Relaxed crystal structures

LaSc2N3 (P63/mmc), relaxed in r2SCAN:
{"group": "P6_3/mmc", "cell": {"a": 3.974, "c": 14.469}, "sites": [["La", "2c", "1/3", "2/3", 0.25], ["Sc", "4f", "1/3", "2/3", 0.5736], ["N", "2d", "1/3", "2/3", 0.75], ["N", "4f", "1/3", "2/3", 0.0706]]}

LaSc2N3 (Immm), relaxed in r2SCAN:
{"group": "Immm", "cell": {"a": 4.377, "b": 11.197, "c": 3.485}, "sites": [["La", "2a", 0, 0, 0], ["Sc", "4g", 0, 0.31, 0], ["N", "2d", 0, 0.5, 0], ["N", "4h", 0, 0.1962, 0.5]]}

LaSc2N3 (P3), relaxed in r2SCAN:
{"group": "P3", "cell": {"a": 6.42, "c": 28.298}, "sites": [["N", "3d", 0.5031, 0.0063, 0], ["Sc", "1b", "1/3", "2/3", 0.0447], ["Sc", "3d", 0.8223, 0.1775, 0.0452], ["N", "1c", "2/3", "1/3", 0.0884], ["N", "3d", 0.1638, 0.8361, 0.0878], ["Sc", "1a", 0, 0, 0.1341], ["Sc", "3d", 0.4989, -0.0021, 0.1373], ["N", "1b", "1/3", "2/3", 0.1789], ["N", "3d", 0.8322, 0.1678, 0.1797], ["Sc", "1c", "2/3", "1/3", 0.2278], ["Sc", "3d", 0.1657, 0.8343, 0.228], ["N", "1a", 0, 0, 0.2705], ["N", "3d", 0.4993, -0.0015, 0.2711], ["Sc", "1b", "1/3", "2/3", 0.319], ["Sc", "3d", 0.833, 0.1671, 0.3196], ["N", "1c", "2/3", "1/3", 0.3616], ["N", "3d", 0.1659, 0.8341, 0.3627], ["Sc", "1a", 0, 0, 0.4111], ["Sc", "3d", 0.4989, -0.0022, 0.4108], ["N", "1b", "1/3", "2/3", 0.4531], ["N", "3d", 0.8304, 0.1694, 0.454], ["Sc", "1c", "2/3", "1/3", 0.4989], ["Sc", "3d", 0.1674, 0.8338, 0.5035], ["N", "1a", 0, 0, 0.5361], ["N", "3d", 0.5009, -0.0029, 0.548], ["La", "1a", 0, 0, 0.6118], ["La", "1b", "1/3", "2/3", 0.6029], ["La", "1c", "2/3", "1/3", 0.6047], ["N", "3d", 0.331, 0.0052, 0.6682], ["La", "3d", 0.6633, -0.0005, 0.7156], ["N", "1a", 0, 0, 0.7773], ["N", "1b", "1/3", "2/3", 0.7778], ["N", "1c", "2/3", "1/3", 0.7774], ["La", "3d", 0.332, 0.0004, 0.825], ["N", "3d", 0.6869, -0.0088, 0.8861], ["La", "1a", 0, 0, 0.9302], ["La", "1b", "1/3", "2/3", 0.9366], ["La", "1c", "2/3", "1/3", 0.9407]]}

LaSc2N3 (P1), relaxed in r2SCAN:
{"group": "P1", "cell": {"a": 6.413, "b": 6.424, "c": 28.455, "alpha": 87.68, "beta": 94.71, "gamma": 119.95}, "sites": [["N", "1a", 0.61, 0.97, 0], ["N", "1a", 0.0283, 0.6611, -0.0003], ["N", "1a", 0.3403, 0.3916, 0], ["Sc", "1a", 0.3418, 0.6743, 0.0418], ["Sc", "1a", 0.8341, 0.161, 0.0572], ["Sc", "1a", 0.8598, 0.6738, 0.0573], ["Sc", "1a", 0.3467, 0.1867, 0.0571], ["N", "1a", 0.6936, 0.3404, 0.094], ["N", "1a", 0.1927, 0.3352, 0.0973], ["N", "1a", 0.7001, 0.8436, 0.0974], ["N", "1a", 0.1922, 0.8427, 0.0973], ["Sc", "1a", 0.0461, 0.0072, 0.1462], ["Sc", "1a", 0.5412, 0.0011, 0.1455], ["Sc", "1a", 0.0518, 0.5085, 0.1455], ["Sc", "1a", 0.5444, 0.5117, 0.1455], ["N", "1a", 0.3944, 0.674, 0.1872], ["N", "1a", 0.8936, 0.6714, 0.1881], ["N", "1a", 0.3972, 0.1753, 0.1881], ["N", "1a", 0.8934, 0.1752, 0.1881], ["Sc", "1a", 0.7455, 0.3406, 0.2362], ["Sc", "1a", 0.2457, 0.3398, 0.2372], ["Sc", "1a", 0.7467, 0.8411, 0.2372], ["Sc", "1a", 0.2453, 0.8407, 0.2372], ["N", "1a", 0.0945, 0.0075, 0.2788], ["N", "1a", 0.5939, 0.0058, 0.2793], ["N", "1a", 0.0963, 0.5083, 0.2793], ["N", "1a", 0.5939, 0.5083, 0.2793], ["Sc", "1a", 0.4457, 0.674, 0.328], ["Sc", "1a", 0.9453, 0.6732, 0.3283], ["Sc", "1a", 0.4466, 0.1744, 0.3283], ["Sc", "1a", 0.9454, 0.1744, 0.3283], ["N", "1a", 0.7943, 0.341, 0.3697], ["N", "1a", 0.294, 0.3395, 0.3707], ["N", "1a", 0.7961, 0.8416, 0.3707], ["N", "1a", 0.294, 0.8416, 0.3707], ["Sc", "1a", 0.1458, 0.0075, 0.4198], ["Sc", "1a", 0.6446, 0.0054, 0.4194], ["Sc", "1a", 0.1479, 0.5086, 0.4194], ["Sc", "1a", 0.6446, 0.5084, 0.4194], ["N", "1a", 0.4945, 0.6745, 0.461], ["N", "1a", 0.9919, 0.6686, 0.4619], ["N", "1a", 0.5, 0.1771, 0.4619], ["N", "1a", 0.9917, 0.1773, 0.4619], ["Sc", "1a", 0.8453, 0.3413, 0.5075], ["Sc", "1a", 0.3456, 0.3412, 0.512], ["Sc", "1a", 0.8452, 0.8397, 0.5119], ["Sc", "1a", 0.3467, 0.8416, 0.5119], ["N", "1a", 0.1916, 0.0081, 0.5441], ["N", "1a", 0.6967, 0.0044, 0.5558], ["N", "1a", 0.1961, 0.5104, 0.5555], ["N", "1a", 0.6916, 0.5083, 0.5556], ["La", "1a", 0.2095, 0.006, 0.6201], ["La", "1a", 0.545, 0.6739, 0.611], ["La", "1a", 0.8778, 0.3393, 0.6131], ["N", "1a", 0.5542, 0.0117, 0.6747], ["N", "1a", 0.2183, 0.3329, 0.6751], ["N", "1a", 0.8981, 0.6747, 0.6755], ["La", "1a", 0.9197, 0.0062, 0.724], ["La", "1a", 0.2562, 0.6702, 0.7234], ["La", "1a", 0.5924, 0.3434, 0.7235], ["N", "1a", 0.2502, 0.0068, 0.7847], ["N", "1a", 0.5847, 0.674, 0.7843], ["N", "1a", 0.9176, 0.3392, 0.784], ["La", "1a", 0.6185, 0.0065, 0.8329], ["La", "1a", 0.2864, 0.3403, 0.8329], ["La", "1a", 0.9529, 0.6737, 0.8328], ["N", "1a", 0.9503, 0.0063, 0.8934], ["N", "1a", 0.2852, 0.6735, 0.8931], ["N", "1a", 0.6186, 0.3414, 0.8938], ["La", "1a", 0.3119, 0.0049, 0.942], ["La", "1a", 0.6451, 0.6739, 0.9426], ["La", "1a", 0.9817, 0.343, 0.9421]]}

LaSc2N3 (C2/m), relaxed in r2SCAN:
{"group": "C2/m", "cell": {"a": 13.391, "b": 4.463, "c": 36.398, "beta": 94.36}, "sites": [["Sc", "4i", 0.0897, 0, 0.0313], ["Sc", "4i", 0.4232, 0, 0.031], ["Sc", "4i", 0.7563, 0, 0.0311], ["N", "4i", 0.2564, 0, 0.0311], ["N", "4i", 0.5897, 0, 0.0308], ["N", "4i", 0.9232, 0, 0.0314], ["N", "4i", 0.1026, 0, 0.093], ["N", "4i", 0.4357, 0, 0.0937], ["N", "4i", 0.7698, 0, 0.0934], ["Sc", "4i", 0.2691, 0, 0.0931], ["Sc", "4i", 0.6026, 0, 0.0936], ["Sc", "4i", 0.9359, 0, 0.0931], ["Sc", "4i", 0.115, 0, 0.1564], ["Sc", "4i", 0.4519, 0, 0.1555], ["Sc", "4i", 0.7794, 0, 0.1553], ["N", "4i", 0.2816, 0, 0.1555], ["N", "4i", 0.6143, 0, 0.1545], ["N", "4i", 0.95, 0, 0.1565], ["N", "4i", 0.1316, 0, 0.2186], ["N", "4i", 0.458, 0, 0.2188], ["N", "4i", 0.7983, 0, 0.2163], ["Sc", "4i", 0.2948, 0, 0.2134], ["Sc", "4i", 0.6288, 0, 0.2236], ["Sc", "4i", 0.9589, 0, 0.2155], ["La", "4i", 0.1791, 0, 0.2949], ["N", "4i", 0.6282, 0, 0.2816], ["La", "4i", 0.4698, 0, 0.3007], ["N", "4i", 0.0172, 0, 0.3284], ["La", "4i", 0.8634, 0, 0.3688], ["N", "4i", 0.3141, 0, 0.3454], ["La", "4i", 0.1382, 0, 0.3875], ["N", "4i", 0.6831, 0, 0.4144], ["La", "4i", 0.5284, 0, 0.4511], ["N", "4i", 0.9865, 0, 0.4233], ["La", "4i", 0.8037, 0, 0.4677], ["N", "4i", 0.3501, 0, 0.4949]]}

LaSc2N3 (P-3), relaxed in r2SCAN:
{"group": "P-3", "cell": {"a": 6.436, "c": 28.332}, "sites": [["N", "1a", 0, 0, 0], ["N", "3e", 0.5, 0, 0], ["Sc", "2d", "1/3", "2/3", 0.0454], ["Sc", "6g", 0.8332, 0.1668, 0.0457], ["N", "2d", "2/3", "1/3", 0.0906], ["N", "6g", 0.1662, 0.8338, 0.0914], ["Sc", "2c", 0, 0, 0.137], ["Sc", "6g", 0.4989, 0.9977, 0.1368], ["N", "2d", "1/3", "2/3", 0.1817], ["N", "6g", 0.831, 0.1687, 0.1826], ["Sc", "2d", "2/3", "1/3", 0.2244], ["Sc", "6g", 0.1669, 0.8337, 0.2295], ["N", "2c", 0, 0, 0.2649], ["N", "6g", 0.5013, 0.9971, 0.2758], ["La", "2c", 0, 0, 0.3379], ["La", "2d", "1/3", "2/3", 0.3284], ["La", "2d", "2/3", "1/3", 0.3295], ["N", "6g", 0.3406, 0.0042, 0.3973], ["La", "6g", 0.6426, 0.0002, 0.4415], ["N", "2d", "1/3", "2/3", 0.501]]}

LaSc2N3 (P21/m), relaxed in r2SCAN:
{"group": "P2_1/m", "cell": {"a": 7.131, "b": 4.469, "c": 34.112, "beta": 90.75}, "sites": [["Sc", "2e", 0.8502, 0.75, 0.0107], ["N", "2e", 0.8502, 0.25, 0.011], ["Sc", "2e", 0.5517, 0.25, 0.031], ["N", "2e", 0.5522, 0.75, 0.031], ["Sc", "2e", 0.2541, 0.75, 0.0525], ["N", "2e", 0.2533, 0.25, 0.0525], ["Sc", "2e", 0.9548, 0.25, 0.0725], ["N", "2e", 0.9543, 0.75, 0.0725], ["Sc", "2e", 0.6542, 0.75, 0.0947], ["N", "2e", 0.6558, 0.25, 0.095], ["Sc", "2e", 0.3583, 0.25, 0.1147], ["N", "2e", 0.3581, 0.75, 0.1138], ["Sc", "2e", 0.0596, 0.75, 0.1351], ["N", "2e", 0.0589, 0.25, 0.136], ["Sc", "2e", 0.7573, 0.25, 0.1558], ["N", "2e", 0.7631, 0.75, 0.1564], ["Sc", "2e", 0.4571, 0.75, 0.1812], ["N", "2e", 0.4581, 0.25, 0.1797], ["Sc", "2e", 0.1556, 0.25, 0.1951], ["N", "2e", 0.1581, 0.75, 0.1955], ["Sc", "2e", 0.8739, 0.75, 0.2178], ["N", "2e", 0.876, 0.25, 0.2208], ["Sc", "2e", 0.5933, 0.25, 0.2395], ["N", "2e", 0.5885, 0.75, 0.2374], ["La", "2e", 0.9211, 0.25, 0.3048], ["N", "2e", 0.0596, 0.75, 0.3102], ["La", "2e", 0.4029, 0.75, 0.3013], ["N", "2e", 0.5546, 0.25, 0.3029], ["N", "2e", 0.9056, 0.25, 0.3776], ["La", "2e", 0.0643, 0.75, 0.3818], ["N", "2e", 0.4105, 0.75, 0.3799], ["La", "2e", 0.5633, 0.25, 0.3803], ["La", "2e", 0.9217, 0.25, 0.4614], ["N", "2e", 0.0809, 0.75, 0.4643], ["La", "2e", 0.4237, 0.75, 0.4607], ["N", "2e", 0.5796, 0.25, 0.462]]}

LaSc2N3 (Imm2), relaxed in r2SCAN:
{"group": "Imm2", "cell": {"a": 4.443, "b": 10.982, "c": 3.479}, "sites": [["La", "2a", 0, 0, 0], ["Sc", "4d", 0, 0.3135, 0.0182], ["N", "2b", 0, 0.5, 0.2055], ["N", "4d", 0, 0.1929, 0.4942]]}

LaSc2N3 (Imm2), relaxed in r2SCAN:
{"group": "Imm2", "cell": {"a": 4.403, "b": 145.486, "c": 3.324}, "sites": [["La", "2a", 0, 0, 0], ["N", "2b", 0.5, 0, 0.6751], ["La", "4d", 0.5, 0.0167, 0.5002], ["N", "4d", 0, 0.0167, 0.1754], ["La", "4d", 0, 0.0333, 0.0002], ["N", "4d", 0.5, 0.0333, 0.6751], ["La", "4d", 0.5, 0.05, 0.5005], ["N", "4d", 0, 0.05, 0.1762], ["La", "4d", 0, 0.0667, -0.0011], ["N", "4d", 0.5, 0.0667, 0.6712], ["La", "4d", 0.5, 0.0833, 0.5131], ["N", "4d", 0, 0.0832, 0.1807], ["La", "4d", 0, 0.1002, 0.0427], ["N", "4d", 0.5, 0.1, 0.7269], ["Sc", "4d", 0.5, 0.114, 0.5238], ["N", "4d", 0, 0.1142, 0.504], ["Sc", "4d", 0, 0.1243, 0.0112], ["N", "4d", 0.5, 0.1241, 0.0019], ["Sc", "4d", 0.5, 0.1355, 0.5058], ["N", "4d", 0, 0.1356, 0.5016], ["Sc", "4d", 0, 0.1462, 0.0038], ["N", "4d", 0.5, 0.1462, 0.0021], ["Sc", "4d", 0.5, 0.1573, 0.5029], ["N", "4d", 0, 0.1573, 0.5019], ["Sc", "4d", 0, 0.1681, 0.0025], ["N", "4d", 0.5, 0.1681, 0.0021], ["Sc", "4d", 0.5, 0.1791, 0.5023], ["N", "4d", 0, 0.1791, 0.502], ["Sc", "4d", 0, 0.19, 0.0021], ["N", "4d", 0.5, 0.1899, 0.0021], ["Sc", "4d", 0.5, 0.2009, 0.5021], ["N", "4d", 0, 0.2009, 0.5021], ["Sc", "4d", 0, 0.2118, 0.0021], ["N", "4d", 0.5, 0.2118, 0.0021], ["Sc", "4d", 0.5, 0.2227, 0.502], ["N", "4d", 0, 0.2227, 0.5021], ["Sc", "4d", 0, 0.2336, 0.002], ["N", "4d", 0.5, 0.2336, 0.0021], ["Sc", "4d", 0.5, 0.2446, 0.502], ["N", "4d", 0, 0.2446, 0.5021]]}

LaSc2N3 (Pm), relaxed in r2SCAN:
{"group": "Pm", "cell": {"a": 7.121, "b": 4.479, "c": 37.178, "beta": 94.13}, "sites": [["Sc", "1b", 0.855, 0.5, 0.0098], ["N", "1a", 0.8548, 0, 0.0094], ["Sc", "1a", 0.5623, 0, 0.0289], ["N", "1b", 0.5622, 0.5, 0.0284], ["Sc", "1b", 0.2696, 0.5, 0.0483], ["N", "1a", 0.2693, 0, 0.0475], ["Sc", "1a", 0.9764, 0, 0.0673], ["N", "1b", 0.9762, 0.5, 0.0669], ["Sc", "1b", 0.6837, 0.5, 0.0865], ["N", "1a", 0.6842, 0, 0.086], ["Sc", "1a", 0.3922, 0, 0.1058], ["N", "1b", 0.3909, 0.5, 0.1051], ["Sc", "1b", 0.0977, 0.5, 0.1247], ["N", "1a", 0.0978, 0, 0.1242], ["Sc", "1a", 0.8038, 0, 0.1447], ["N", "1b", 0.806, 0.5, 0.1445], ["Sc", "1b", 0.5147, 0.5, 0.1633], ["N", "1a", 0.5138, 0, 0.162], ["Sc", "1a", 0.2213, 0, 0.1814], ["N", "1b", 0.2197, 0.5, 0.1819], ["Sc", "1b", 0.9203, 0.5, 0.2022], ["N", "1a", 0.9297, 0, 0.2016], ["Sc", "1a", 0.6324, 0, 0.2242], ["N", "1b", 0.6293, 0.5, 0.2211], ["Sc", "1b", 0.3336, 0.5, 0.2363], ["N", "1a", 0.3392, 0, 0.2369], ["Sc", "1a", 0.0593, 0, 0.2564], ["N", "1b", 0.0673, 0.5, 0.2602], ["La", "1b", 0.7755, 0.5, 0.2908], ["N", "1a", 0.7892, 0, 0.2769], ["La", "1a", 0.7064, 0, 0.3609], ["N", "1b", 0.8665, 0.5, 0.3618], ["La", "1b", 0.2133, 0.5, 0.3587], ["N", "1a", 0.3698, 0, 0.3657], ["N", "1a", 0.7322, 0, 0.4264], ["La", "1b", 0.8903, 0.5, 0.4306], ["N", "1b", 0.2267, 0.5, 0.4246], ["La", "1a", 0.384, 0, 0.4304], ["La", "1a", 0.7712, 0, 0.5047], ["N", "1b", 0.9311, 0.5, 0.5061], ["La", "1b", 0.2736, 0.5, 0.5053], ["N", "1a", 0.4297, 0, 0.5066], ["La", "1b", 0.9498, 0.5, 0.576], ["N", "1a", 0.7917, 0, 0.5725], ["La", "1a", 0.4486, 0, 0.5768], ["N", "1b", 0.29, 0.5, 0.573], ["N", "1b", 0.9906, 0.5, 0.652], ["La", "1a", 0.8309, 0, 0.6491], ["N", "1a", 0.4839, 0, 0.6499], ["La", "1b", 0.3328, 0.5, 0.6512], ["La", "1b", 0.9948, 0.5, 0.7201], ["N", "1a", 0.8557, 0, 0.7145], ["La", "1a", 0.5147, 0, 0.7237], ["N", "1b", 0.3623, 0.5, 0.7209], ["Sc", "1b", 0.3408, 0.5, 0.78], ["N", "1a", 0.3464, 0, 0.7812], ["Sc", "1a", 0.0662, 0, 0.7999], ["N", "1b", 0.0628, 0.5, 0.7963], ["Sc", "1b", 0.7905, 0.5, 0.8205], ["N", "1a", 0.7877, 0, 0.8198], ["Sc", "1a", 0.4932, 0, 0.8334], ["N", "1b", 0.4919, 0.5, 0.8343], ["Sc", "1b", 0.2001, 0.5, 0.857], ["N", "1a", 0.1939, 0, 0.8557], ["Sc", "1a", 0.9033, 0, 0.8759], ["N", "1b", 0.9039, 0.5, 0.8747], ["Sc", "1b", 0.6109, 0.5, 0.8946], ["N", "1a", 0.6109, 0, 0.8948], ["Sc", "1a", 0.3205, 0, 0.9131], ["N", "1b", 0.3186, 0.5, 0.9124], ["Sc", "1b", 0.0262, 0.5, 0.9334], ["N", "1a", 0.0265, 0, 0.9329], ["Sc", "1a", 0.7325, 0, 0.952], ["N", "1b", 0.7331, 0.5, 0.9515], ["Sc", "1b", 0.441, 0.5, 0.9716], ["N", "1a", 0.4402, 0, 0.9709], ["Sc", "1a", 0.1481, 0, 0.9905], ["N", "1b", 0.1477, 0.5, 0.9898]]}

LaSc2N3 (C2/m), relaxed in r2SCAN:
{"group": "C2/m", "cell": {"a": 13.943, "b": 3.319, "c": 21.775, "beta": 105.07}, "sites": [["La", "4i", 0.0143, 0, 0.1226], ["La", "4i", 0.298, 0, 0.158], ["La", "4i", 0.3597, 0, 0.9891], ["Sc", "4i", 0.0034, 0, 0.5735], ["Sc", "4i", 0.0146, 0, 0.7229], ["Sc", "4i", 0.3292, 0, 0.3284], ["Sc", "4i", 0.333, 0, 0.4743], ["Sc", "4i", 0.3394, 0, 0.6194], ["Sc", "4i", 0.3418, 0, 0.7589], ["N", "2a", 0, 0, 0], ["N", "2d", 0, 0.5, 0.5], ["N", "4i", 0.1591, 0, 0.303], ["N", "4i", 0.1645, 0, 0.4496], ["N", "4i", 0.1706, 0, 0.5956], ["N", "4i", 0.1717, 0, 0.93], ["N", "4i", 0.1779, 0, 0.7406], ["N", "4i", 0.3482, 0, 0.8609], ["N", "4i", 0.4917, 0, 0.2086], ["N", "4i", 0.4943, 0, 0.3541]]}

LaSc2N3 (C2/m), relaxed in r2SCAN:
{"group": "C2/m", "cell": {"a": 13.931, "b": 3.299, "c": 43.715, "beta": 105.06}, "sites": [["La", "4i", 0.1919, 0, 0.0299], ["La", "4i", 0.4655, 0, 0.04], ["La", "4i", 0.8479, 0, 0.0998], ["La", "4i", 0.125, 0, 0.1101], ["La", "4i", 0.5011, 0, 0.1662], ["La", "4i", 0.7847, 0, 0.1836], ["Sc", "4i", 0.1455, 0, 0.2253], ["Sc", "4i", 0.4724, 0, 0.2432], ["Sc", "4i", 0.8163, 0, 0.2689], ["Sc", "4i", 0.1482, 0, 0.2948], ["Sc", "4i", 0.4836, 0, 0.3176], ["Sc", "4i", 0.8203, 0, 0.342], ["Sc", "4i", 0.1551, 0, 0.3669], ["Sc", "4i", 0.4903, 0, 0.3907], ["Sc", "4i", 0.8262, 0, 0.4149], ["Sc", "4i", 0.1614, 0, 0.4395], ["Sc", "4i", 0.4968, 0, 0.4636], ["Sc", "4i", 0.8324, 0, 0.4877], ["N", "2a", 0, 0, 0], ["N", "4i", 0.8285, 0, 0.0347], ["N", "4i", 0.6587, 0, 0.0701], ["N", "4i", 0.4867, 0, 0.1045], ["N", "4i", 0.3161, 0, 0.14], ["N", "4i", 0.1386, 0, 0.1743], ["N", "4i", 0.9792, 0, 0.2091], ["N", "4i", 0.3091, 0, 0.2342], ["N", "4i", 0.6464, 0, 0.2563], ["N", "4i", 0.9816, 0, 0.2817], ["N", "4i", 0.3167, 0, 0.3064], ["N", "4i", 0.6518, 0, 0.3295], ["N", "4i", 0.9878, 0, 0.3545], ["N", "4i", 0.3228, 0, 0.3789], ["N", "4i", 0.6583, 0, 0.4026], ["N", "4i", 0.9938, 0, 0.4273], ["N", "4i", 0.3291, 0, 0.4517], ["N", "4i", 0.6646, 0, 0.4755], ["N", "2c", 0, 0, 0.5]]}
